Relaxed surfaces of Dy10Si9TiO34 (Cm)

Miller indices refer to the conventional cell with roughly a = 18.9 Å, b = 9.1 Å, c = 9.0 Å, beta = 111.8°. A slab's termination, or an adsorbate's site, needn't be the most stable one. Unless it was free, the lattice is the bulk crystal's, which may come from another functional.

A (111) slab (20 Dy, 68 O, 18 Si and 2 Ti atoms), relaxed in r2SCAN with the first 49 atoms held:
108
Lattice="10.4704 0 0 -0.8716 12.7737 0 0 0 24.927" pbc="T T F"
O 1.781 1.584 10.249
O 9.798 6.68 10.223
O 5.816 4.148 10.252
O 7.329 11.807 10.286
Ti 3.158 7.65 10.824
Si 9.668 5.209 10.915
Si 1.613 0.118 10.956
Si 5.64 2.69 10.966
Si 7.175 10.332 10.967
Dy 2.253 3.504 11.428
Dy 6.322 6.049 11.43
Dy -0.276 8.604 11.426
Dy 3.811 11.174 11.44
Dy 8.685 0.943 11.451
O 0.241 0.005 11.822
O 6.97 2.334 11.844
O 4.273 2.579 11.832
O 0.495 4.845 11.834
O 8.309 5.114 11.793
O 1.67 7.541 11.779
O 5.798 10.19 11.804
O 2.068 12.538 11.847
O 4.583 7.323 11.859
O 8.484 9.992 11.879
O 3.263 9.668 13.048
O 1.731 2.071 13.096
O 9.514 2.334 13.092
O 5.746 4.632 13.101
O 3.04 4.884 13.1
O 9.733 7.18 13.114
O 7.065 7.453 13.105
O 0.58 9.965 13.074
O 4.617 12.556 13.123
O 7.295 12.362 13.193
Dy 3.753 1.146 13.497
Dy 7.795 3.735 13.461
Dy 1.252 6.203 13.533
Dy 5.314 8.813 13.512
Dy 9.308 11.369 13.512
Si 0.372 1.974 13.971
Si 4.379 4.529 13.976
Si 8.381 7.098 14
Si 1.911 9.602 13.953
Si 5.929 12.316 14.131
O 0.201 0.517 14.687
O 4.197 3.067 14.695
O 8.223 5.634 14.702
O 1.74 8.144 14.673
O 5.764 10.754 14.704
O 1.565 10.366 7.641
O 6.44 0.067 7.672
O 0.027 2.642 7.653
O 8.035 7.76 7.664
O 3.911 1.221 7.844
O 7.921 3.691 7.832
O 4.076 5.294 7.77
O 5.487 8.901 7.871
O 9.452 11.372 7.86
O 1.552 6.416 8.02
Dy 3.655 10.085 8.134
Dy 2.085 2.343 8.228
Dy 6.121 4.869 8.225
Dy -0.352 7.429 8.21
Dy 7.632 12.485 8.238
Si 9.204 3.028 8.549
Si 5.175 0.539 8.578
Si 6.758 8.191 8.567
Si 0.287 10.733 8.565
Si 2.841 5.731 8.761
O 8.826 1.575 9.295
O 2.396 4.182 9.329
O 6.364 6.739 9.31
O -0.083 9.272 9.299
O 3.895 11.882 9.333
O 5.647 1.549 9.792
O 9.653 4.051 9.768
O 7.241 9.184 9.801
O 0.723 11.745 9.793
O 3.279 9.313 10.093
O 0.377 3.144 15.123
O 4.393 5.684 15.143
O 1.97 10.744 15.131
O 8.405 8.231 15.176
O 3.58 0.474 15.605
O 7.541 3.058 15.566
O 9.281 10.675 15.628
O 1.12 5.608 15.706
O 5.209 8.164 15.65
Ti 7.141 1.402 16.297
Si 2.408 11.777 16.347
Si 0.732 4.136 16.398
Si 4.816 6.706 16.373
Si 8.864 9.243 16.392
Dy 3.762 2.338 16.701
Dy 7.861 4.888 16.692
Dy 1.485 7.486 16.722
Dy 5.534 10.032 16.721
Dy 9.568 12.498 16.708
O 8.491 0.61 17.118
O 6.083 6.043 17.117
O -0.333 8.589 17.13
O 3.708 11.158 17.065
O 1.988 3.469 17.157
O 5.755 1.828 17.324
O 9.884 4.461 17.272
O 3.528 7.101 17.27
O 7.59 9.678 17.286
O 1.139 12.16 17.282

A (010) slab (30 Dy, 102 O, 27 Si and 3 Ti atoms), relaxed in r2SCAN:
162
Lattice="9.0704 0 0 2.08 17.5498 0 0 0 27.9168" pbc="T T F"
O 7.971 8.72 7.82
Dy 6.864 12.394 7.885
Dy 3.701 15.884 7.927
O 0.614 1.567 8.047
Dy 7.482 1.655 7.974
Dy 4.332 5.406 7.995
O 2.124 5.451 8.045
O 3.343 8.553 8.013
Dy 1.163 8.687 7.961
O 9.043 12.178 8.035
O 4.684 12.347 7.99
O 5.898 15.653 7.982
O 10.581 15.978 7.99
O 5.298 1.789 8.066
O 6.52 5.204 8.066
Ti 7.031 9.112 9.262
Si 3.896 12.72 9.342
O 8.248 15.768 9.331
Si 1.393 1.279 9.431
O 2.942 1.772 9.431
Si 4.506 2.224 9.399
Si 7.289 4.763 9.41
Si 1.328 5.719 9.417
Si 4.247 8.399 9.389
O 6.866 10.91 9.399
Si 9.847 11.792 9.375
O 2.34 12.24 9.38
O 3.791 14.366 9.41
Si 6.685 15.337 9.355
Si 9.803 16.231 9.382
O 7.358 3.121 9.497
O 4.425 3.871 9.482
O 8.866 5.179 9.457
O 9.93 10.142 9.483
O 6.762 13.703 9.528
O 7.608 0.309 9.598
O 4.291 6.728 9.628
O 1.167 7.349 9.577
O 3.593 17.188 9.578
O 3.358 8.981 10.699
O 4.613 12.175 10.73
O 9.136 12.377 10.746
O 10.514 15.558 10.7
O 5.983 15.941 10.708
O 5.204 1.634 10.78
O 0.662 1.906 10.765
O 2.075 5.13 10.757
O 6.58 5.344 10.781
O 7.843 8.543 10.787
Dy 6.889 12.262 11.226
Dy 3.726 15.66 11.214
Dy 7.459 1.751 11.289
Dy 4.315 5.222 11.287
Dy 1.064 8.776 11.273
Dy 1.304 3.557 12.163
Dy 7.207 6.973 12.208
Dy 3.985 10.535 12.177
Dy 9.8 14.033 12.191
Dy 6.628 17.525 12.182
O 4.322 17.32 12.518
O 6.814 0.107 12.635
O 8.128 3.395 12.619
O 3.552 3.595 12.628
O 4.951 6.878 12.629
O 9.465 7.139 12.626
O 1.734 10.409 12.624
O 6.243 10.649 12.622
O 7.541 13.896 12.622
O 2.979 14.114 12.621
Ti 1.386 0.401 13.958
O 4.254 1.366 13.958
O 1.36 2.168 13.958
Si 4.266 2.986 13.958
O 5.842 3.454 13.958
Si 7.404 3.966 13.958
O 1.135 4.932 13.958
O 7.37 5.577 13.958
Si 1.119 6.545 13.958
O 2.674 7.035 13.958
Si 4.243 7.504 13.958
O 6.979 8.41 13.958
O 4.202 9.122 13.958
Si 6.952 10.027 13.958
O 8.526 10.48 13.958
Si 10.077 11.003 13.958
O 3.769 11.919 13.958
O 10.007 12.619 13.958
Si 3.701 13.528 13.958
O 5.253 14.051 13.958
Si 6.826 14.507 13.958
O 9.693 15.467 13.958
O 6.793 16.123 13.958
Si 9.754 17.117 13.958
O 6.814 0.107 15.281
O 8.128 3.395 15.297
O 3.552 3.595 15.289
O 4.951 6.878 15.287
O 9.465 7.139 15.291
O 1.734 10.409 15.293
O 6.243 10.649 15.295
O 7.541 13.896 15.295
O 2.979 14.114 15.296
O 4.322 17.32 15.399
Dy 7.207 6.973 15.709
Dy 3.985 10.535 15.74
Dy 9.8 14.033 15.726
Dy 6.628 17.525 15.735
Dy 1.304 3.557 15.754
Dy 7.459 1.751 16.627
Dy 4.315 5.222 16.63
Dy 1.064 8.776 16.644
Dy 6.889 12.262 16.69
Dy 3.726 15.66 16.703
O 5.204 1.634 17.137
O 6.58 5.344 17.135
O 7.843 8.543 17.13
O 0.662 1.906 17.151
O 2.075 5.13 17.16
O 3.358 8.981 17.218
O 4.613 12.175 17.186
O 9.136 12.377 17.171
O 10.514 15.558 17.216
O 5.983 15.941 17.209
O 7.608 0.309 18.319
O 4.291 6.728 18.289
O 1.167 7.349 18.34
O 3.593 17.188 18.339
O 7.358 3.121 18.419
O 4.425 3.871 18.434
O 9.93 10.142 18.433
O 6.762 13.703 18.389
Si 1.393 1.279 18.486
O 2.942 1.772 18.486
Si 4.506 2.224 18.518
Si 7.289 4.763 18.507
O 8.866 5.179 18.46
Si 1.328 5.719 18.5
Si 4.247 8.399 18.528
O 6.866 10.91 18.518
Si 9.847 11.792 18.542
O 2.34 12.24 18.537
O 3.791 14.366 18.507
Si 9.803 16.231 18.535
Si 3.896 12.72 18.574
Si 6.685 15.337 18.562
O 8.248 15.768 18.586
Ti 7.031 9.112 18.654
O 0.614 1.567 19.869
Dy 7.482 1.655 19.943
O 5.298 1.789 19.851
O 6.52 5.204 19.851
Dy 4.332 5.406 19.921
O 2.124 5.451 19.872
O 3.343 8.553 19.903
O 9.043 12.178 19.881
O 4.684 12.347 19.926
O 5.898 15.653 19.935
O 10.581 15.978 19.926
Dy 1.163 8.687 19.956
Dy 6.864 12.394 20.032
Dy 3.701 15.884 19.99
O 7.971 8.72 20.097

A (31-2) slab (30 Dy, 102 O, 27 Si and 3 Ti atoms), relaxed in r2SCAN with the first 59 atoms held:
162
Lattice="11.3356 0 0 -0.329 16.5177 0 0 0 26.8775" pbc="T T F"
O 6.74 3.283 11.525
O 2.105 6.566 11.531
O 8.817 9.878 11.493
O 4.26 13.193 11.511
O 2.365 0.908 11.963
O 4.493 7.443 12.095
O 6.639 14.032 12.138
Dy 2.688 3.116 12.208
O 9.108 4.11 12.164
Dy 9.399 6.347 12.249
O -0.137 10.702 12.151
Dy 6.963 16.27 12.236
Dy 4.814 9.661 12.251
Dy 0.183 12.901 12.261
Ti 0.671 16.455 12.538
Si 7.864 3.219 12.702
Si 3.275 6.545 12.668
Si 9.946 9.816 12.67
Si 5.394 13.138 12.68
O 5.117 0.183 12.768
O 0.535 3.48 12.806
O 7.282 6.793 12.826
O 2.674 10.079 12.822
O 9.393 13.379 12.816
O 1.192 14.768 12.837
O 8.265 1.652 12.927
O 3.716 4.992 12.902
O 10.395 8.262 12.879
O 5.808 11.571 12.906
O 4.046 2.367 13.91
O 10.802 5.659 13.945
O 2.649 7.168 14.04
O 6.223 8.952 13.955
O 9.316 10.461 14.029
O 1.604 12.259 13.962
O 4.737 13.752 14.047
O 8.325 15.557 13.955
O 0.363 0.61 14.071
Si 4.448 0.797 14.129
O 7.199 3.825 14.064
Si 11.198 4.084 14.173
Si 2.026 10.699 14.184
Si 8.727 13.991 14.175
Si 6.757 7.404 14.291
Dy 0.497 7.583 14.545
Dy 5.071 4.282 14.606
Dy 7.183 10.865 14.612
Dy 2.601 14.174 14.612
O 2.84 16.432 14.617
Dy 9.606 0.953 14.651
O 9.946 3.193 14.703
O 0.766 9.817 14.689
O 7.476 13.104 14.697
O 5.443 6.512 14.764
O 5.545 0.704 15.335
O 0.987 4.019 15.352
O 3.139 10.627 15.366
O 9.839 13.91 15.372
O 10.099 8.252 15.805
O 9.48 6.574 7.792
O 5.555 10.55 7.88
O 7.621 0.233 7.951
O 5.204 14.861 8.001
O 3.448 3.472 8.129
O 0.888 13.406 8.203
Dy 5.842 12.704 8.391
Dy 3.974 5.56 8.468
Dy 1.306 15.491 8.53
Dy 8.245 2.13 8.617
O 7.002 5.682 8.747
Si 6.452 15.605 8.706
Si 8.604 5.71 8.845
O 4.895 7.518 8.898
Dy 10.025 8.285 8.872
O 8.453 9.642 8.913
O 2.861 0.892 8.98
O 6.324 2.836 9.002
O 1.996 6.036 8.983
Ti 5.002 9.369 9.047
O 3.86 12.552 9.033
O 7.376 14.259 9.014
O 9.235 4.205 9.094
O 0.401 10.753 9.061
Si 2.941 2.491 9.253
Si 0.444 12.339 9.288
O 10.839 16.126 9.257
O 0.602 8.069 10.001
O 9.746 1.625 10.117
O 7.277 11.717 10.118
O 2.701 14.781 10.109
O 1.707 3.067 10.16
Si 1.132 6.527 10.239
O 8.697 6.807 10.197
Si 7.768 10.179 10.245
O 10.552 12.884 10.219
O 5.943 16.281 10.181
Si 5.654 3.418 10.304
O 4.996 4.909 10.308
O 3.692 9.831 10.289
Si 3.185 13.224 10.276
O 4.235 2.469 10.532
O 6.396 9.241 10.548
Si 10.431 0.152 10.629
Dy 6.308 6.809 10.584
O 1.738 12.385 10.582
Dy 4.15 0.067 10.716
Dy 10.802 3.507 10.714
O 11.166 5.678 10.698
Dy 8.461 13.545 10.721
Dy 1.569 9.908 10.764
O 8.77 15.761 11.009
Dy 3.665 7.267 16.046
Dy 10.328 10.382 16.075
Dy 5.8 13.908 16.125
Dy 1.384 0.563 16.193
O 7.839 1.621 16.213
Dy 8.282 3.823 16.176
O 3.502 4.849 16.275
Ti 8.62 7.284 16.328
O 5.654 11.449 16.271
O 1.021 14.64 16.336
O 2.727 2.394 16.517
Si 2.095 3.903 16.542
Si 6.519 0.773 16.626
O 1.57 7.665 16.614
Si 4.21 10.624 16.597
O 8.17 10.914 16.648
Si 10.936 13.694 16.613
O 3.588 14.124 16.614
O 10.385 0.517 16.693
O 6.016 4.284 16.686
O 0.164 12.191 16.726
O 9.371 5.603 16.831
O 4.688 9.074 16.781
O 6.749 15.75 16.871
Si 4.764 4.813 17.587
Si 6.952 11.478 17.577
Si 2.35 14.57 17.602
O 9.908 3.08 17.816
O 7.616 7.758 17.758
O 0.11 9.683 17.793
O 3.571 11.358 17.823
O 6.996 13.069 17.787
O 2.47 16.17 17.836
O 5.622 1.23 17.877
O 1.451 4.458 17.867
O 4.789 6.408 17.893
O 10.242 14.224 17.935
Dy 8.682 15.594 17.998
O 0.807 1.573 18.145
Si 10.529 1.587 18.067
Si 1.03 8.322 18.083
Dy 10.871 5.183 18.297
Dy 3.642 1.721 18.384
Dy 1.581 11.267 18.429
Dy 5.846 8.397 18.503
O 4.247 3.783 18.67
O 6.457 10.459 18.684
O 1.899 13.519 18.677
O 0.178 7.146 18.793
O 2.246 9.079 18.848
O 9.656 0.72 19.121

A (001) slab (20 Dy, 68 O, 18 Si and 2 Ti atoms), relaxed in r2SCAN with the first 52 atoms held:
108
Lattice="9.0364 0 0 -4.5182 9.4454 0 0 0 32.0463" pbc="T T F"
Si 0 9.072 12.172
O 4.518 3.939 12.254
Si 4.518 8.207 12.254
O 3.176 0.455 12.607
O 5.861 0.455 12.607
O 0 7.552 12.748
Dy -1.731 6.133 13.088
Dy 1.731 6.133 13.088
O 0 4.731 13.504
O 1.329 2.397 13.579
O 7.708 2.397 13.579
Si 4.518 4.091 13.876
O 4.518 8.408 13.875
Si 0 3.216 14.178
O 3.181 4.926 14.301
O 5.855 4.926 14.301
O 4.518 2.575 14.453
Dy 2.78 1.168 14.76
Dy 6.257 1.168 14.76
O 0 9.203 15.068
O -1.34 6.865 15.239
O 1.34 6.865 15.239
Si 4.518 8.556 15.499
Si 0 7.696 15.662
O -3.165 9.347 15.95
O 3.165 9.347 15.95
O 4.518 7.049 16.097
Dy 2.812 5.664 16.44
Dy 6.225 5.664 16.44
O 4.518 4.208 16.762
O 3.178 1.85 16.927
O 5.858 1.85 16.927
Ti 0 3.5 17.041
O 0 7.876 17.288
Si 4.518 2.693 17.351
O -1.452 4.386 17.603
O 1.452 4.386 17.603
O 0 1.851 17.686
Dy 1.77 0.541 18.123
Dy 7.266 0.541 18.123
O 4.518 8.628 18.452
O 3.177 6.312 18.626
O 5.86 6.312 18.626
Si 0 7.953 18.917
O 4.518 2.846 18.975
Si 4.518 7.129 19.064
O -1.338 8.764 19.379
O 1.338 8.764 19.379
O 0 6.427 19.453
Dy -1.741 5.058 19.829
Dy 1.741 5.058 19.829
O 0 3.617 20.044
O 4.914 3.362 7.517
O 4.718 0.556 8.14
Dy 3.368 2.087 8.091
Dy 6.778 2.868 8.257
O 1.39 7.684 8.647
O -1.302 7.83 8.684
O -0.822 4.461 8.86
Si 0.097 8.588 8.948
Ti 0.098 0.157 8.955
O 4.601 7.802 9.077
O 1.589 1.11 9.206
O 7.616 1.061 9.232
Dy -2.629 6.56 9.695
Dy 2.784 6.621 9.756
O 4.557 5.2 9.906
O 3.349 2.851 10.178
O 5.984 2.994 10.295
Si -0.179 4.557 10.375
Si 4.603 3.772 10.644
O 0.084 9.033 10.552
O 1.245 5.326 10.737
O -0.014 3.042 10.971
O -1.385 5.389 11.111
Dy 7.307 1.654 11.447
Dy 1.795 1.781 11.386
O 0.049 0.219 11.508
O -3.207 7.342 11.807
O 3.156 7.39 11.831
O 1.418 1.358 20.224
O 7.759 1.225 20.317
Si 4.525 3.129 20.571
Si 0.047 2.11 20.668
O 4.617 7.099 20.69
O 5.931 3.799 21.028
O 3.308 4.102 21.04
O 4.39 1.697 21.356
Dy -1.867 9.426 21.636
Dy 1.905 9.3 21.662
O 1.145 5.586 21.911
O -1.466 5.847 21.908
O 0.009 8.088 21.931
O 0.121 2.32 22.321
Si 4.531 7.437 22.305
Si -0.078 6.548 22.483
O 2.941 7.607 22.584
O -3.586 8.683 22.593
Si 4.509 1.795 23.138
Dy 2.913 5.027 23.113
Dy 6.344 4.435 23.151
O 4.895 6.077 23.158
O 6.006 1.241 23.261
O 3.242 0.926 23.48
O 4.446 3.38 23.51
Si 0.258 3.182 23.655
O 1.646 3.631 24.171
O -1.077 3.609 24.324
